Relaxed structures: P4/nmm LaSF(001) on I-42d ZnGeAs2(100)

4 cells of LaSF(001) on 1 of ZnGeAs2(100), with [110] along [010]; the film is strained by −1.0% and −2.2% in the plane and +1.8% along its normal. The learned potential PET-MAD placed the film on the substrate, for up to three pairs of terminations. DFT then relaxed up to 6 Å on each side of the interface, with the rest of the substrate held and the rest of the film rigid, and the same atoms of each slab alone.

The interface (32 As, 24 F, 16 Ge, 24 La, 24 S and 16 Zn atoms), relaxed in r2SCAN+rVV10:
136
Lattice="5.655 0 0 0 11.166 0 0 0 57.6" pbc="T T F"
Ge 5.215 6.124 7.152
Zn 0.009 0.007 8.657
As 1.708 1.556 8.797
As 4.008 9.549 8.955
As 4.843 4.76 9.068
As 0.979 6.553 9.115
Zn 0.159 2.689 10.334
Ge 2.759 0.016 10.375
Zn 2.913 5.554 10.42
Ge 5.576 8.371 10.456
As 4.245 1.413 11.787
As 1.444 4.167 11.828
As 1.402 9.747 11.838
As 4.203 6.988 11.898
Zn 0 0 13.245
Ge 2.828 2.792 13.245
Ge 0 5.583 13.245
Zn 2.828 8.374 13.245
As 1.417 1.396 14.658
As 4.241 4.187 14.655
As 1.41 6.979 14.658
As 4.241 9.77 14.662
Ge 2.828 0 16.072
Zn 0 2.792 16.072
Zn 2.828 5.583 16.072
Ge 0 8.374 16.072
As 4.238 1.396 17.486
As 1.414 4.187 17.49
As 4.245 6.979 17.486
As 1.414 9.77 17.482
Zn 0 0 18.9
Ge 2.828 2.792 18.9
Ge 0 5.583 18.9
Zn 2.828 8.374 18.9
As 1.417 1.396 20.314
As 4.241 4.187 20.31
As 1.41 6.979 20.314
As 4.241 9.77 20.317
Ge 2.828 0 21.727
Zn 0 2.792 21.727
Zn 2.828 5.583 21.727
Ge 0 8.374 21.727
As 4.238 1.396 23.141
As 1.414 4.187 23.145
As 4.245 6.979 23.141
As 1.414 9.77 23.137
Zn 2.81 8.359 24.539
Zn 0.009 0.01 24.567
Ge 2.841 2.801 24.551
Ge 0 5.583 24.569
As 4.227 9.754 25.925
As 1.452 1.403 25.973
As 4.23 4.19 25.982
As 1.397 7.002 25.966
Zn 0.077 2.827 27.395
Zn 2.822 5.64 27.418
Ge 5.582 8.363 27.384
Ge 2.849 11.128 27.372
As 4.428 1.205 28.83
As 4.498 6.758 28.834
As 1.21 9.949 28.772
As 1.193 4.436 28.896
Ge 2.928 2.963 29.298
Zn 2.657 8.141 29.329
S 4.148 4.059 31.099
S 1.476 1.426 31.222
S 1.505 7.04 31.244
S 4.212 9.729 31.258
La 4.259 1.321 32.136
La 1.401 4.176 32.12
La 4.277 6.999 32.066
La 1.424 9.782 32.113
F 2.845 2.789 33.739
F 5.641 2.795 33.705
F 2.86 5.551 33.691
F 5.64 5.554 33.655
F 0.025 8.354 33.73
F 0.027 11.158 33.732
F 2.832 11.157 33.748
F 2.848 8.361 33.763
La 1.435 6.971 35.333
La 4.254 9.748 35.347
La 1.43 1.388 35.354
La 4.246 4.174 35.355
S 4.255 1.383 36.198
S 1.427 4.174 36.198
S 4.255 6.966 36.198
S 1.427 9.757 36.198
S 1.427 1.382 38.307
S 4.255 4.174 38.307
S 1.427 6.965 38.307
S 4.255 9.757 38.307
La 4.254 1.381 39.165
La 1.426 4.173 39.165
La 4.254 6.964 39.165
La 1.426 9.756 39.165
F 0.013 2.778 40.783
F 2.84 2.778 40.782
F 0.013 5.569 40.782
F 2.84 5.569 40.783
F 0.013 8.361 40.783
F 2.84 8.361 40.782
F 0.013 11.152 40.782
F 2.84 11.152 40.783
La 1.427 1.383 42.4
La 4.254 4.174 42.4
La 1.427 6.966 42.4
La 4.254 9.757 42.4
S 4.255 1.383 43.257
S 1.427 4.174 43.257
S 4.255 6.966 43.257
S 1.427 9.757 43.257
S 1.427 1.382 45.367
S 4.255 4.174 45.367
S 1.427 6.965 45.367
S 4.255 9.757 45.367
La 4.256 1.38 46.223
La 1.429 4.171 46.223
La 4.256 6.963 46.223
La 1.429 9.755 46.223
F 0.018 2.777 47.853
F 2.843 2.774 47.855
F 0.015 5.565 47.855
F 2.846 5.569 47.853
F 0.018 8.36 47.853
F 2.843 8.357 47.855
F 0.015 11.148 47.855
F 2.846 11.152 47.853
La 1.43 1.383 49.496
La 4.258 4.175 49.496
La 1.43 6.966 49.496
La 4.258 9.758 49.496
S 4.259 1.386 50.426
S 1.431 4.178 50.426
S 4.259 6.969 50.426
S 1.431 9.761 50.426

The strained slab of P4/nmm LaSF(001) alone (24 F, 24 La and 24 S atoms), relaxed in r2SCAN+rVV10:
72
Lattice="5.655 0 0 0 11.166 0 0 0 33.6" pbc="T T F"
S 1.437 1.388 7.183
S 4.265 4.179 7.183
S 1.437 6.971 7.183
S 4.265 9.762 7.183
La 4.264 1.388 8.118
La 1.437 4.179 8.118
La 4.264 6.971 8.118
La 1.437 9.762 8.118
F 0.023 2.783 9.737
F 2.851 2.784 9.737
F 0.023 5.575 9.737
F 2.851 5.575 9.737
F 0.023 8.366 9.737
F 2.851 8.367 9.737
F 0.023 11.158 9.737
F 2.851 11.158 9.737
La 1.437 1.388 11.357
La 4.265 4.179 11.357
La 1.437 6.971 11.357
La 4.265 9.762 11.357
S 4.264 1.388 12.216
S 1.437 4.179 12.216
S 4.264 6.971 12.216
S 1.437 9.762 12.216
S 1.437 1.387 14.325
S 4.264 4.179 14.325
S 1.437 6.97 14.325
S 4.264 9.762 14.325
La 4.263 1.387 15.183
La 1.436 4.178 15.183
La 4.263 6.97 15.183
La 1.436 9.761 15.183
F 0.023 2.783 16.801
F 2.85 2.783 16.8
F 0.022 5.575 16.8
F 2.85 5.574 16.801
F 0.023 8.366 16.801
F 2.85 8.366 16.8
F 0.022 11.158 16.8
F 2.85 11.157 16.801
La 1.436 1.388 18.418
La 4.264 4.179 18.418
La 1.436 6.971 18.418
La 4.264 9.762 18.418
S 4.264 1.388 19.275
S 1.437 4.179 19.275
S 4.264 6.971 19.275
S 1.437 9.762 19.275
S 1.437 1.387 21.384
S 4.264 4.179 21.384
S 1.437 6.97 21.384
S 4.264 9.762 21.384
La 4.266 1.385 22.241
La 1.438 4.177 22.241
La 4.266 6.968 22.241
La 1.438 9.76 22.241
F 0.028 2.782 23.871
F 2.853 2.779 23.873
F 0.025 5.571 23.873
F 2.856 5.574 23.871
F 0.028 8.365 23.871
F 2.853 8.362 23.873
F 0.025 11.153 23.873
F 2.856 11.157 23.871
La 1.44 1.388 25.514
La 4.268 4.18 25.514
La 1.44 6.971 25.514
La 4.268 9.763 25.514
S 4.268 1.391 26.444
S 1.441 4.183 26.444
S 4.268 6.974 26.444
S 1.441 9.766 26.444

The interface (32 As, 24 F, 16 Ge, 24 La, 24 S and 16 Zn atoms), relaxed in r2SCAN+rVV10:
136
Lattice="5.655 0 0 0 11.166 0 0 0 57.6" pbc="T T F"
As 1.062 0.611 6.806
As 4.942 9.987 6.909
Ge 2.905 10.941 8.303
Ge 0.466 8.264 8.378
Zn 0.352 2.243 8.462
Zn 2.192 6.415 8.657
As 1.391 4.216 9.589
As 4.322 7.1 9.642
As 4.122 1.42 9.665
As 1.526 9.775 9.935
Zn 5.608 0.058 11.105
Ge 2.806 2.842 11.105
Ge 5.593 5.573 11.071
Zn 2.9 8.329 11.198
As 1.417 1.396 12.537
As 4.241 4.187 12.534
As 1.41 6.979 12.537
As 4.241 9.77 12.541
Ge 2.828 0 13.951
Zn 0 2.792 13.951
Zn 2.828 5.583 13.951
Ge 0 8.374 13.951
As 4.238 1.396 15.365
As 1.414 4.187 15.368
As 4.245 6.979 15.365
As 1.414 9.77 15.361
Zn 0 0 16.778
Ge 2.828 2.792 16.778
Ge 0 5.583 16.778
Zn 2.828 8.374 16.778
As 1.417 1.396 18.192
As 4.241 4.187 18.189
As 1.41 6.979 18.192
As 4.241 9.77 18.196
Ge 2.828 0 19.606
Zn 0 2.792 19.606
Zn 2.828 5.583 19.606
Ge 0 8.374 19.606
As 4.238 1.396 21.02
As 1.414 4.187 21.023
As 4.245 6.979 21.02
As 1.414 9.77 21.016
Zn 0 0 22.434
Ge 2.828 2.792 22.434
Ge 0 5.583 22.434
Zn 2.828 8.374 22.434
As 4.201 4.207 23.822
As 1.471 1.317 23.859
As 1.433 7.004 23.858
As 4.26 9.763 23.856
Zn 5.562 2.706 25.111
Zn 2.841 5.622 25.304
Ge 0.045 8.435 25.277
Ge 2.921 11.122 25.335
As 1.291 4.114 26.433
As 4.18 1.498 26.739
As 4.372 6.999 26.688
As 1.428 9.825 26.814
Zn 0.571 0.783 27.852
Zn 2.527 7.932 27.874
Ge 2.356 2.593 28.007
Ge 5.564 5.33 28.019
As 3.532 4.384 29.35
As 1.771 6.226 29.384
S 4.215 1.032 31.435
S 1.394 9.449 31.45
S 1.323 3.759 31.587
S 4.261 6.7 31.562
La 4.193 3.826 32.449
La 1.376 1.029 32.456
La 1.385 6.644 32.467
La 4.215 9.442 32.461
F 2.796 2.416 34.072
F 5.601 2.407 34.087
F 2.793 5.232 34.068
F 5.614 5.233 34.081
F 2.795 8.052 34.074
F 5.633 8.061 34.085
F 2.797 10.819 34.065
F 5.621 10.818 34.063
La 4.204 1.047 35.703
La 1.373 3.834 35.679
La 4.208 6.631 35.685
La 1.38 9.422 35.703
S 1.377 1.046 36.549
S 4.205 3.838 36.549
S 1.377 6.629 36.549
S 4.205 9.421 36.549
S 4.205 1.046 38.658
S 1.377 3.837 38.658
S 4.205 6.629 38.658
S 1.377 9.42 38.658
La 1.376 1.045 39.516
La 4.204 3.836 39.516
La 1.376 6.628 39.516
La 4.204 9.419 39.516
F 2.791 2.441 41.135
F 5.618 2.441 41.133
F 2.79 5.233 41.133
F 5.618 5.233 41.135
F 2.791 8.024 41.135
F 5.618 8.024 41.133
F 2.79 10.816 41.133
F 5.618 10.816 41.135
La 4.204 1.046 42.751
La 1.377 3.838 42.751
La 4.204 6.629 42.751
La 1.377 9.421 42.751
S 1.377 1.046 43.609
S 4.205 3.838 43.609
S 1.377 6.629 43.609
S 4.205 9.421 43.609
S 4.205 1.046 45.718
S 1.377 3.837 45.718
S 4.205 6.629 45.718
S 1.377 9.42 45.718
La 1.379 1.043 46.575
La 4.206 3.835 46.575
La 1.379 6.626 46.575
La 4.206 9.418 46.575
F 2.796 2.441 48.205
F 5.62 2.437 48.206
F 2.793 5.229 48.206
F 5.623 5.232 48.205
F 2.796 8.024 48.205
F 5.62 8.02 48.206
F 2.793 10.812 48.206
F 5.623 10.815 48.205
La 4.208 1.046 49.847
La 1.38 3.838 49.847
La 4.208 6.629 49.847
La 1.38 9.421 49.847
S 1.381 1.05 50.777
S 4.209 3.841 50.777
S 1.381 6.633 50.777
S 4.209 9.424 50.777
